Relaxed point defects in AgBiI4 (P4122)

Each is one defect in a periodic cell, named by the atoms that it adds and removes. Nearby atoms may have rearranged, and its site needn't be the most stable one. Unless it was free, the lattice is the bulk crystal's, which may come from another functional.

One interstitial H atom (Ag8Bi8HI32, charge +1), loosely relaxed in r2SCAN+rVV10:
49
Lattice="-8.6607 -8.6607 0 8.6607 -8.6607 0 0 -8.6607 12.1222" pbc="T T T"
I 2.176 -12.96 0.011
I -6.478 -8.673 0.005
I 6.501 -8.723 0.023
I 2.168 -4.307 0.04
I -2.138 -8.706 0.079
I 0.272 -10.89 2.885
I -4.327 -10.762 2.93
H -0.954 -9.638 2.865
Ag -1.876 -17.401 2.996
I 0.052 -15.128 2.994
Bi -2.139 -13.088 2.992
I -8.527 -10.856 3.01
I 4.355 -10.747 2.954
Ag -2.321 -8.388 2.98
I 0.044 -6.505 3.021
Bi -2.004 -4.285 3.022
I -4.353 -15.12 3.092
I 4.222 -15.051 3.093
I -2.102 -8.627 5.898
I -2.173 -17.219 5.986
I -6.486 -13.005 5.981
I 2.12 -12.953 5.988
Bi -4.347 -10.693 6.04
Bi 4.338 -10.67 6.05
I 2.12 -8.639 6.04
Ag -0.043 -19.285 6.086
I 2.162 -17.263 6.051
I -2.062 -12.954 6.085
I 6.565 -12.967 6.125
Ag -0.039 -10.694 6.342
Bi 2.053 -21.629 9.048
I -4.264 -15.162 9.027
I 4.382 -15.167 8.992
I -0.061 -19.485 9.101
I -4.306 -19.405 9.136
I 4.374 -19.404 9.105
Ag 1.952 -17.306 9.061
I -0.051 -15.125 9.078
Bi 2.042 -12.964 9.101
Ag 2.029 -8.66 9.089
I -0.016 -6.492 9.052
I -0.064 -10.813 9.254
I -2.1 -21.65 12.031
Bi 4.347 -15.282 12.048
Ag -0.014 -24.006 12.056
I 2.179 -17.35 12.075
Ag 0.017 -15.284 12.099
Bi -4.333 -15.236 12.091
I -2.102 -12.967 12.053

One interstitial H atom (Ag8Bi8HI32, charge -1), loosely relaxed in r2SCAN+rVV10:
49
Lattice="-8.6607 -8.6607 0 8.6607 -8.6607 0 0 -8.6607 12.1222" pbc="T T T"
Bi -4.333 -6.636 0.003
I 2.157 -13.006 0.052
I -6.488 -8.763 0.051
Ag 0.047 -6.785 0.062
I 1.894 -4.435 0.106
Ag 0.142 -15.435 0.226
H -0.742 -14.097 1.086
Bi -1.655 -13.286 2.585
I 0.207 -10.931 2.757
Ag -1.692 -17.206 2.852
I 4.367 -10.799 2.933
I -4.207 -15.228 3.016
I 0.052 -2.234 3.047
I 4.282 -15.191 3.098
I -4.283 -10.76 3.068
Ag -1.96 -8.933 3.063
I -0.043 -6.624 3.098
Bi -2.084 -4.386 3.057
I 0.254 -15.329 3.75
Ag -0.094 -10.78 5.722
I -6.516 -13.048 6.004
Bi 4.296 -10.659 6.019
I 2.038 -8.672 5.979
Ag -0.009 -19.283 6.062
I -2.218 -17.278 6.095
I -2.065 -12.969 6.087
I 2.112 -12.99 6.051
I 6.505 -12.978 6.142
Bi -4.226 -10.814 6.072
I -2.148 -8.637 6.136
I 2.194 -17.37 6.201
I -4.363 -15.204 9.038
I 4.301 -15.128 8.991
Ag 1.809 -8.661 9.035
Bi 2.027 -21.643 9.081
I -0.115 -19.532 9.108
Ag 1.943 -17.345 9.122
I -0.117 -15.152 9.052
Bi 1.922 -12.976 9.103
I 4.181 -10.671 9.066
I 4.349 -19.519 9.222
I 8.556 -15.121 9.189
I -0.147 -10.837 9.157
I -2.841 -21.146 11.886
I 2.206 -17.416 12.065
I -2.137 -17.342 12.09
I 6.511 -17.265 12.073
Bi 4.295 -15.156 12.065
I -2.193 -12.988 12.094

One interstitial H atom (Ag8Bi8HI32, atomic moments summing to 0.7 μB), relaxed in r2SCAN+rVV10:
49
Lattice="-8.6607 -8.6607 0 8.6607 -8.6607 0 0 -8.6607 12.1222" pbc="T T T"
I 6.63 -8.504 0.021
Ag 0.094 -6.773 0.018
I 2.052 -13.041 0.054
I 1.978 -4.386 0.054
Ag 0.206 -15.316 0.572
H -0.896 -14.086 1.071
Bi -1.875 -13.127 2.822
I 0.129 -10.9 2.875
I 4.356 -10.798 2.946
I -4.281 -10.857 2.983
Ag -1.993 -8.792 3.008
I 0.029 -6.562 3.037
I 4.372 -6.543 3.032
Bi -2.047 -4.381 3.049
I 0.042 -2.207 3.031
Ag -2.007 -17.35 3.065
I -4.349 -6.562 3.076
I 0.17 -15.333 3.515
I -6.535 -13.055 5.983
I -2.074 -13.047 6.017
I 2.127 -13.03 6.002
Bi -4.267 -10.796 6.046
Ag 0.002 -10.765 5.952
I -2.139 -8.669 6.026
I 2.111 -8.644 6.023
Ag -0.013 -19.306 6.058
I 2.204 -17.354 6.099
I -2.203 -17.28 6.129
I 6.518 -13.019 6.122
Bi 4.305 -10.697 6.055
Bi 1.983 -21.69 9.04
I -4.345 -15.197 9.025
I 4.317 -15.189 8.987
I -0.079 -19.505 9.088
I 4.354 -19.499 9.149
Ag 2.008 -17.361 9.097
I -0.082 -15.196 9.064
I 8.532 -15.117 9.092
Bi 1.958 -13.011 9.071
I -0.136 -10.872 9.082
I 4.203 -10.72 9.122
Ag 1.789 -8.63 9.073
I -2.573 -21.288 11.851
I -6.538 -17.351 12.12
I 2.255 -17.433 12.092
I -2.147 -17.333 12.103
Bi -4.302 -15.255 12.1
Bi 4.317 -15.202 12.06
I -2.19 -12.954 12.073
